Relaxed structures from a DFT study of a stack of GeO2 on Ge(110)

They can include metastable forms and reference structures, such as a clean host or a free molecule. Learned potentials proposed many of the starting structures, and made any amorphous part.

A periodic cell (Ge127H4O71), relaxed in r2SCAN:
202
Lattice="11.3532 0 0 0 12.0419 0 -0.2367 0.3268 27.2834" pbc="T T T"
Ge 2.772 2.111 0.69
Ge 8.462 6.127 0.725
Ge 1.334 0.137 0.848
Ge 2.615 6.172 0.761
Ge 2.653 10.079 0.795
Ge 8.395 10.122 0.784
Ge 7.08 0.126 0.905
Ge 8.647 1.959 0.942
Ge 7.244 3.985 0.869
Ge 1.32 4.078 0.883
Ge 1.183 8.14 1.029
Ge 7.054 8.114 1.024
Ge 4.248 2.121 2.702
Ge 4.232 6.106 2.711
Ge 5.583 0.072 2.823
Ge 5.711 4.101 2.811
Ge 9.868 6.106 2.808
Ge 4.163 10.102 2.802
Ge 9.812 10.143 2.822
Ge -0.012 0.047 2.906
Ge 9.992 2.088 2.943
Ge -0.017 4.128 2.932
Ge 5.627 8.117 2.979
Ge 11.221 8.141 3.033
Ge 7.014 0.089 4.831
Ge 2.816 2.102 4.752
Ge 2.837 6.105 4.789
Ge 8.461 6.104 4.846
Ge 1.416 0.068 4.88
Ge 8.46 2.091 4.857
Ge 1.413 4.114 4.894
Ge 7.043 4.103 4.868
Ge 1.39 8.101 4.929
Ge 2.81 10.102 4.855
Ge 8.443 10.141 4.854
Ge 7.047 8.114 4.962
Ge 5.624 0.096 6.843
Ge 4.202 2.098 6.803
Ge 4.226 6.112 6.838
Ge 9.891 10.12 6.843
Ge -0.038 0.088 6.863
Ge 9.896 2.095 6.852
Ge -0.036 4.107 6.879
Ge 5.633 4.1 6.867
Ge 9.889 6.104 6.865
Ge -0.045 8.107 6.906
Ge 4.227 10.112 6.861
Ge 5.645 8.111 6.963
Ge 2.774 2.098 8.816
Ge 2.8 6.113 8.848
Ge 2.784 10.115 8.849
Ge 7.072 12.132 8.82
Ge 8.49 2.099 8.857
Ge 1.371 4.118 8.889
Ge 7.067 4.1 8.864
Ge 8.491 6.106 8.903
Ge 1.368 8.102 8.901
Ge 8.48 10.114 8.86
Ge 1.364 12.125 8.875
Ge 7.067 8.101 8.967
Ge 4.213 2.091 10.801
Ge 5.625 4.098 10.842
Ge 4.242 10.104 10.818
Ge 5.631 12.124 10.79
Ge 9.914 2.126 10.857
Ge -0.036 4.133 10.908
Ge 4.212 6.098 10.869
Ge -0.023 8.113 10.923
Ge 9.898 10.099 10.86
Ge -0.055 12.123 10.886
Ge 9.861 6.12 10.965
Ge 5.641 8.101 10.988
Ge 7.155 12.13 12.694
Ge 2.787 2.069 12.796
Ge 8.462 2.132 12.818
Ge 1.419 12.08 12.846
Ge 1.368 4.078 12.923
Ge 6.943 4.098 12.898
Ge 2.806 6.098 12.891
Ge 1.462 8.141 12.893
Ge 2.919 10.143 12.851
Ge 8.488 10.077 12.858
Ge 8.375 6.11 12.983
Ge 6.981 8.145 13.094
Ge 5.867 0.258 14.704
Ge 9.863 1.947 14.812
Ge 4.191 2.027 14.793
Ge -0.03 8.072 14.831
Ge 9.892 10.037 14.845
Ge -0.056 12.009 14.798
Ge 11.197 4.009 14.88
Ge 5.448 4.133 14.897
Ge 9.905 6.084 14.919
Ge 4.369 10.368 14.86
Ge 4.144 6.231 14.967
Ge 5.516 8.246 15.209
O 7.029 0.362 16.093
O 3.072 1.626 16.128
O 6.762 3.959 16.095
H 9 10.026 16.087
O 3.115 10.684 16.069
O 2.99 6.202 16.327
O 0.845 4.073 16.357
O 0.804 8.138 16.408
O 0.762 11.943 16.379
O 9.084 6.368 16.489
Ge 8.469 1.236 16.679
Ge 2.457 12.148 16.749
O 6.128 8.136 16.893
H 6.337 11.425 17.214
Ge 2.033 7.295 17.292
O 5.616 10.877 17.592
O 11.138 1.924 17.763
Ge 6.918 3.705 17.815
O 9.222 12.066 17.753
O 8.02 2.375 17.943
Ge 0.248 3.583 17.925
Ge 9.147 5.827 18.149
O 2.961 8.542 18.074
Ge 6.101 9.331 18.206
O 10.257 4.537 18.467
O 7.563 5.157 18.529
O 2.739 12.257 18.458
O 5.429 3.2 18.579
O 1.301 6.333 18.553
Ge 10.42 0.722 18.825
O 7.726 9.297 18.861
O 1.547 3.601 19.075
O 9.489 7.13 19.271
O 0.143 11.518 19.403
O 3.835 5.293 19.454
Ge 2.094 5.167 19.601
O 5.093 9.089 19.614
Ge 3.38 8.878 19.739
Ge 1.827 11.706 19.839
Ge 4.798 3.948 20.025
Ge 8.266 8.126 20.034
O 9.894 1.664 20.185
O 6.92 7.097 20.447
O 2.445 10.185 20.41
O 3.151 7.609 20.903
O 3.668 3.063 20.996
O 6.171 4.353 21.015
O 1.947 0.823 21.134
O 1.511 5.408 21.223
O 7.533 0.692 21.32
O 8.778 8.956 21.494
O 4.683 0.489 21.642
Ge 9.003 1.571 21.659
Ge 6.681 5.885 21.652
Ge 3.341 1.582 21.848
Ge 1.977 6.908 21.973
O 8.662 3.202 22.105
O 0.549 7.891 22.171
O 6.278 10.377 22.217
Ge 6.237 12.129 22.319
O 5.331 6.489 22.598
O 8.079 5.725 22.7
Ge 7.712 9.527 22.779
O 10.024 0.969 22.935
O 0.002 10.521 22.995
O 2.87 1.886 23.503
Ge 8.62 4.247 23.483
O 2.678 6.472 23.515
Ge 0.235 8.9 23.554
O 8.538 10.748 23.688
Ge 10.104 11.489 23.748
O 7.213 8.26 23.85
O 6.394 0.764 23.929
Ge 5.732 7.357 24.046
O 10.198 4.516 24.183
O 4.565 3.891 24.348
O 10.132 8.37 24.41
O 4.432 8.42 24.569
O 7.443 3.748 24.683
O 1.563 8.742 24.713
Ge 3.062 3.085 24.762
O 1.758 4.263 24.827
Ge 2.037 7.055 25.019
H 3.988 12.28 24.979
O 0.201 2.142 25.166
Ge 0.073 3.898 25.262
Ge 5.94 4.458 25.256
O 6.099 6.194 25.287
Ge 5.457 12.198 25.297
O 10.501 11.631 25.432
O 0.441 6.378 25.477
O 5.989 10.532 25.59
Ge 10.436 7.45 25.874
Ge 4.756 9.367 26.017
O 3.237 2.294 26.321
Ge 10.86 1.044 26.358
O 9.064 6.536 26.412
O 3.084 6.752 26.381
O 3.373 10.281 26.566
O 5.928 1.002 26.747
O 9.33 1.835 26.758
H 9.036 10.411 26.825
O 5.72 4.058 26.932
O 11.104 4.236 26.964
O 5.396 8.3 27.218
O 10.921 8.539 27.154

A periodic cell (Ge127H4O71), relaxed in HSE06:
202
Lattice="11.3532 0 0 0 12.0419 0 -0.2367 0.3268 27.2834" pbc="T T T"
Ge 2.767 2.109 0.699
Ge 8.473 6.133 0.75
Ge 1.33 0.134 0.849
Ge 2.614 6.171 0.768
Ge 2.657 10.079 0.809
Ge 8.395 10.119 0.805
Ge 7.082 0.124 0.924
Ge 7.255 3.991 0.879
Ge 1.318 4.078 0.888
Ge 8.648 1.959 0.969
Ge 1.188 8.142 1.046
Ge 7.053 8.11 1.043
Ge 4.245 2.122 2.708
Ge 4.228 6.106 2.719
Ge 5.582 0.074 2.836
Ge 5.708 4.104 2.812
Ge 9.872 6.108 2.827
Ge 4.163 10.106 2.814
Ge 9.812 10.144 2.838
Ge -0.011 0.045 2.912
Ge -0.017 4.128 2.939
Ge 9.996 2.087 2.964
Ge 5.62 8.117 2.992
Ge 11.221 8.144 3.046
Ge 7.014 0.091 4.841
Ge 2.815 2.103 4.755
Ge 2.835 6.105 4.794
Ge 1.417 0.07 4.884
Ge 8.457 2.092 4.869
Ge 1.413 4.115 4.9
Ge 7.039 4.104 4.87
Ge 8.456 6.104 4.854
Ge 1.392 8.101 4.937
Ge 2.809 10.104 4.863
Ge 8.44 10.142 4.864
Ge 7.045 8.115 4.97
Ge 5.621 0.098 6.847
Ge 4.2 2.1 6.804
Ge 4.225 6.114 6.84
Ge 9.89 10.121 6.847
Ge -0.041 0.09 6.863
Ge 9.894 2.096 6.858
Ge -0.038 4.107 6.881
Ge 5.63 4.101 6.868
Ge 9.887 6.105 6.867
Ge -0.047 8.108 6.909
Ge 4.226 10.113 6.865
Ge 5.643 8.111 6.969
Ge 2.771 2.099 8.814
Ge 2.799 6.115 8.849
Ge 2.78 10.115 8.848
Ge 7.071 12.133 8.82
Ge 8.486 2.101 8.858
Ge 1.37 4.12 8.889
Ge 7.064 4.102 8.862
Ge 8.489 6.106 8.903
Ge 1.367 8.102 8.9
Ge 8.477 10.115 8.859
Ge 1.363 12.126 8.871
Ge 7.066 8.101 8.969
Ge 4.213 2.092 10.796
Ge 5.623 4.099 10.838
Ge 4.24 10.104 10.814
Ge 5.628 12.124 10.786
Ge 9.912 2.13 10.853
Ge -0.038 4.135 10.905
Ge 4.21 6.099 10.869
Ge -0.027 8.113 10.917
Ge 9.896 10.099 10.855
Ge -0.062 12.126 10.874
Ge 9.859 6.121 10.96
Ge 5.64 8.102 10.987
Ge 7.159 12.129 12.68
Ge 2.785 2.069 12.786
Ge 8.459 2.134 12.81
Ge 2.906 10.146 12.839
Ge 1.413 12.084 12.828
Ge 1.366 4.077 12.918
Ge 6.942 4.099 12.893
Ge 2.8 6.099 12.886
Ge 1.454 8.14 12.885
Ge 8.493 10.078 12.854
Ge 8.373 6.109 12.973
Ge 6.984 8.148 13.085
Ge 5.87 0.256 14.688
Ge 9.856 1.941 14.804
Ge 4.198 2.029 14.776
Ge -0.036 8.064 14.822
Ge 9.9 10.039 14.842
Ge 4.358 10.376 14.838
Ge -0.05 12.014 14.782
Ge 11.194 4.001 14.873
Ge 5.441 4.139 14.884
Ge 9.9 6.076 14.907
Ge 4.141 6.238 14.957
Ge 5.515 8.258 15.182
O 7.03 0.347 16.072
O 3.11 1.624 16.125
O 6.721 3.967 16.103
H 9.009 10.032 16.085
O 3.141 10.7 16.074
O 3.01 6.222 16.327
O 0.789 11.974 16.344
O 0.829 4.056 16.352
O 0.803 8.107 16.389
O 9.081 6.335 16.474
Ge 8.461 1.218 16.669
Ge 2.474 12.16 16.741
O 6.136 8.184 16.855
H 6.331 11.438 17.21
Ge 2.027 7.287 17.289
O 5.628 10.905 17.63
O 9.223 12.06 17.74
O 11.114 1.925 17.763
Ge 6.903 3.693 17.811
O 7.996 2.361 17.913
Ge 0.24 3.574 17.921
Ge 9.142 5.815 18.134
O 2.917 8.543 18.082
Ge 6.103 9.344 18.192
O 2.726 0.232 18.449
O 10.261 4.541 18.452
O 7.57 5.135 18.513
O 1.307 6.311 18.538
O 5.429 3.199 18.597
Ge 10.415 0.71 18.815
O 7.721 9.287 18.846
O 1.526 3.599 19.078
O 9.481 7.129 19.236
O 0.153 11.526 19.392
O 3.816 5.269 19.47
Ge 2.079 5.158 19.603
O 5.084 9.055 19.577
Ge 3.375 8.875 19.73
Ge 1.833 11.713 19.831
Ge 4.791 3.939 20.037
Ge 8.269 8.121 20.01
O 9.87 1.629 20.173
O 6.942 7.08 20.427
O 2.47 10.201 20.389
O 3.127 7.618 20.897
O 3.679 3.045 21.01
O 6.156 4.365 21.021
O 1.954 0.817 21.132
O 1.495 5.423 21.215
O 7.513 0.734 21.35
O 8.769 8.952 21.466
Ge 6.682 5.891 21.642
O 4.676 0.484 21.673
Ge 9.004 1.575 21.656
Ge 3.337 1.573 21.86
Ge 1.967 6.913 21.972
O 8.715 3.213 22.094
O 0.555 7.907 22.186
O 6.298 10.386 22.197
Ge 6.232 12.13 22.331
O 5.349 6.515 22.588
O 8.08 5.721 22.683
Ge 7.72 9.528 22.753
O 10.025 0.955 22.916
O 0.022 10.53 23.037
O 2.884 1.886 23.514
Ge 8.632 4.255 23.465
O 2.661 6.477 23.512
Ge 0.247 8.906 23.571
O 8.556 10.739 23.655
Ge 10.107 11.494 23.75
O 7.218 8.271 23.826
O 6.382 0.732 23.948
Ge 5.751 7.362 24.041
O 10.191 4.513 24.199
O 4.561 3.898 24.373
O 10.154 8.373 24.429
O 7.436 3.744 24.634
O 4.456 8.412 24.585
O 1.574 8.732 24.718
Ge 3.063 3.085 24.769
O 1.751 4.246 24.816
Ge 2.036 7.049 25.023
H 3.985 12.27 25.019
O 0.184 2.139 25.175
Ge 5.956 4.456 25.245
Ge 0.073 3.891 25.259
O 6.12 6.187 25.26
Ge 5.457 12.183 25.323
O 10.455 11.65 25.439
O 0.444 6.386 25.486
O 5.981 10.523 25.621
Ge 10.45 7.459 25.891
Ge 4.759 9.352 26.035
O 3.226 2.312 26.332
Ge 10.849 1.046 26.364
O 3.069 6.746 26.39
O 9.083 6.56 26.45
O 3.378 10.255 26.591
O 5.934 0.982 26.767
O 9.344 1.847 26.8
H 9.042 10.409 26.85
O 5.764 4.064 26.921
O -0.228 4.238 26.957
O 5.409 8.292 27.231
O 10.949 8.547 27.158
